Relaxed structures from a DFT study of an interstitial O2 molecule in amorphous In-Ga-Zn oxide (In:Ga:Zn = 1:4:1)

They can include metastable forms and reference structures, such as a clean host or a free molecule. Learned potentials proposed many of the starting structures, and made any amorphous part.

A periodic cell (Ga48In12O104Zn12, charge -2), relaxed in HSE06:
176
Lattice="12.9534 0 0 0 12.9534 0 0 0 12.9534" pbc="T T T"
O 3.752 12.062 0.003
Zn 9.394 3.923 0.052
O 12.126 5.13 0.058
O 4.673 5.418 0.104
Ga 8.144 7.306 0.059
O 11.529 7.839 0.108
O 1.507 9.003 0.404
Ga 0 10.149 0.401
O 8.787 9.031 0.589
O 9.409 5.969 0.682
O 2.667 3.442 0.901
O 11.122 10.525 0.991
Ga 2.757 5.35 1.105
O 1.353 0.251 1.469
Zn 5.219 6.856 1.526
Zn 7.321 10.024 1.497
Ga 9.945 12.193 1.484
In 7.4 1.777 1.579
O 7.059 6.842 1.589
Zn 10.478 8.731 1.595
O 6.047 3.385 1.684
O 10.262 3.609 1.784
O 9.282 1.077 1.92
In 2.904 11.895 1.858
O 11.533 0.095 2.012
In 12.392 4.571 1.983
Zn 2.652 8.658 1.996
O 3.447 6.797 2.084
O 0.725 10.782 2.146
O 12.768 2.578 2.172
O 8.422 11.456 2.3
Ga 10.95 1.907 2.409
In 1.889 2.071 2.414
O 1.349 5.295 2.428
O 3.72 10.18 2.434
O 3.639 0.726 2.813
In 9.359 5.317 2.764
Ga 0.034 12.4 2.912
O 6.394 9.134 2.951
O 6.657 0.775 3.301
O 11.309 8.611 3.274
Zn 6.121 4.422 3.353
O 1.5 8.079 3.424
O 11.34 5.532 3.503
O 8.94 7.239 3.528
Ga 7.126 7.581 3.587
Ga 5 1.396 3.816
Ga 1.841 6.364 3.842
In 0.118 9.491 3.783
Ga 7.801 12.291 3.811
O 8.013 4.127 3.911
Zn 4.877 9.839 3.933
O 1.113 0.508 4.007
O 5.849 6.275 3.997
O 4.785 3.194 4.13
O 11.209 1.962 4.27
O 1.773 3.084 4.254
O 12.305 11.402 4.392
Ga 10.001 8.366 4.534
Zn 0.15 2.087 4.798
O 3.247 5.606 4.822
O 6.686 11.246 4.856
O 9.193 12.721 4.928
Ga 3.256 3.769 4.995
O 9.272 9.966 4.991
Zn 2.655 12.825 5.039
Ga 11.849 6 5.178
O 4.025 8.42 5.169
O 3.674 11.095 5.243
O 0.717 6.224 5.407
Ga 4.644 6.711 5.37
O 4.46 0.809 5.537
O 7.336 8.12 5.55
Ga 10.189 1.221 5.555
Ga 8.067 3.821 5.743
O 1.086 9.733 5.723
O 11.037 7.547 5.825
Ga 7.563 9.915 5.971
Ga 2.9 9.582 6.071
Ga 0.12 11.312 6.085
Ga 10.024 11.37 6.07
O 9.2 2.47 6.43
O 11.372 4.774 6.421
In 5.312 11.912 6.362
O 8.535 5.43 6.496
O 6.641 2.976 6.585
O 1.428 12.505 6.562
O 12.798 2.075 6.737
O 3.545 3.223 6.722
O 10.938 0.021 6.767
O 11.563 10.512 6.781
Ga 5.085 2.043 6.901
O 5.419 6.128 6.944
O 5.973 10.04 7.048
Ga 1.279 6.153 7.206
In 7.276 6.928 7.273
O 8.714 10.776 7.3
O 6.403 0.474 7.434
Ga 12.281 3.632 7.578
In 11.693 8.684 7.574
Ga 0.767 0.78 7.728
O 1.026 4.398 7.723
O 2.983 6.447 7.716
In 10.056 5.63 7.931
O 2.952 9.428 7.913
In 7.941 1.793 8.046
O 0.194 7.31 8.138
Ga 2.433 3.298 8.24
O 4.319 11.966 8.226
Ga 4.512 5.48 8.499
O 10.211 7.656 8.52
Ga 11.027 0.182 8.691
O 4.48 1.703 8.655
O 12.839 12.482 8.727
O 9.139 0.171 8.831
O 7.303 8.457 8.773
Ga 6.183 9.898 8.845
O 1.568 1.857 8.936
O 5.982 4.294 9.024
O 11.299 4.351 8.957
O 8.269 6.163 9.099
Zn 3.228 7.848 9.072
Ga 3.357 10.734 9.107
Ga 8.627 11.358 9.067
Ga 5.578 0.103 9.166
O 8.652 3.406 9.208
O 11.5 1.883 9.338
O 3.5 4.151 9.414
O 12.525 9.578 9.477
O 6.843 11.504 9.52
Ga 8.848 8.012 9.768
Ga 5.007 2.967 9.878
Ga 7.541 4.72 9.917
O 4.669 6.737 9.871
O 6.672 1.615 9.999
Ga 0.137 7.896 9.969
Ga 10.296 3.175 10.089
O 4.76 9.704 10.068
O 9.117 9.921 10.189
Ga 12.924 11.26 10.172
O 2.112 11.459 10.211
O 11.033 11.968 10.306
Zn 0.281 2.075 10.5
O 1.889 8.111 10.452
O 12.388 6.439 10.82
O 4.754 12.732 10.817
O 9.473 1.709 11.226
O 1.239 3.678 11.241
O 10.047 4.542 11.341
Ga 2.979 12.629 11.346
O 9.364 7.391 11.441
Ga 7.677 1.535 11.523
O 6.692 5.09 11.527
Ga 10.642 0.336 11.561
Ga 5.324 6.458 11.558
O 2.063 1.197 11.72
O 4.596 2.943 11.713
Ga 0.504 5.261 11.773
O 6.646 7.806 11.846
Ga 5.43 9.222 11.791
O 12.104 1.341 11.959
In 10.005 10.131 12.038
O 0.22 11.449 12.041
Ga 2.732 2.904 12.078
Ga 10.786 6.224 12.064
O 11.87 8.889 12.113
Ga 2.337 7.902 12.188
O 4.159 8.048 12.423
Ga 5.546 12.22 12.421
O 1.958 6.112 12.548
O 9.603 12.169 12.601
O 7.643 2.986 12.706
Zn 0.424 0.318 12.822
O 6.804 0.51 12.848
O 6.183 10.543 12.795
Ga 5.871 3.932 12.855
